Relaxed crystal structures

Na2LiInP2 (Ibam), relaxed in HSE06:
{"group": "Ibam", "cell": {"a": 5.845, "b": 13.82, "c": 6.302}, "sites": [["Na", "8j", 0.2334, 0.1813, 0], ["Li", "4a", 0, 0, 0.25], ["In", "4b", 0.5, 0, 0.25], ["P", "8j", 0.2449, 0.3919, 0]]}

In2AsP (P-4m2), relaxed in HSE06:
{"group": "P-4m2", "cell": {"a": 4.248, "c": 5.996}, "sites": [["In", "2g", 0, 0.5, 0.2581], ["As", "1a", 0, 0, 0], ["P", "1c", 0.5, 0.5, 0.5]]}

InPS4 (I-4), relaxed in HSEsol:
{"group": "I-4", "cell": {"a": 5.657, "c": 8.981}, "sites": [["In", "2a", 0, 0, 0], ["P", "2c", 0, 0.5, 0.25], ["S", "8g", 0.1951, 0.2647, 0.3697]]}

In5P3S3 (Pmm2), relaxed in HSE06:
{"group": "Pmm2", "cell": {"a": 4.106, "b": 12.288, "c": 5.86}, "sites": [["In", "1a", 0, 0, 0], ["In", "2g", 0, 0.3428, 0.0108], ["In", "2h", 0.5, 0.1698, 0.5047], ["P", "1c", 0.5, 0, 0.2555], ["P", "2g", 0, 0.1726, 0.7585], ["S", "1b", 0, 0.5, 0.7693], ["S", "2h", 0.5, 0.3382, 0.2663]]}

In2S3 (Imm2), relaxed in HSE06:
{"group": "Imm2", "cell": {"a": 3.976, "b": 12.123, "c": 5.662}, "sites": [["In", "4d", 0, 0.3426, 0], ["S", "2b", 0, 0.5, 0.7455], ["S", "4d", 0, 0.1656, 0.7697]]}

K2NaInP2 (Ibam), relaxed in HSE06:
{"group": "Ibam", "cell": {"a": 6.651, "b": 14.914, "c": 6.655}, "sites": [["K", "8j", 0.2396, 0.1768, 0], ["Na", "4a", 0, 0, 0.25], ["In", "4b", 0.5, 0, 0.25], ["P", "8j", 0.2138, 0.4019, 0]]}

K3InP2 (Ibam), relaxed in HSE06:
{"group": "Ibam", "cell": {"a": 7.707, "b": 14.481, "c": 6.815}, "sites": [["K", "4a", 0, 0, 0.25], ["K", "8j", 0.195, 0.3147, 0], ["In", "4b", 0.5, 0, 0.25], ["P", "8j", 0.1887, 0.596, 0]]}
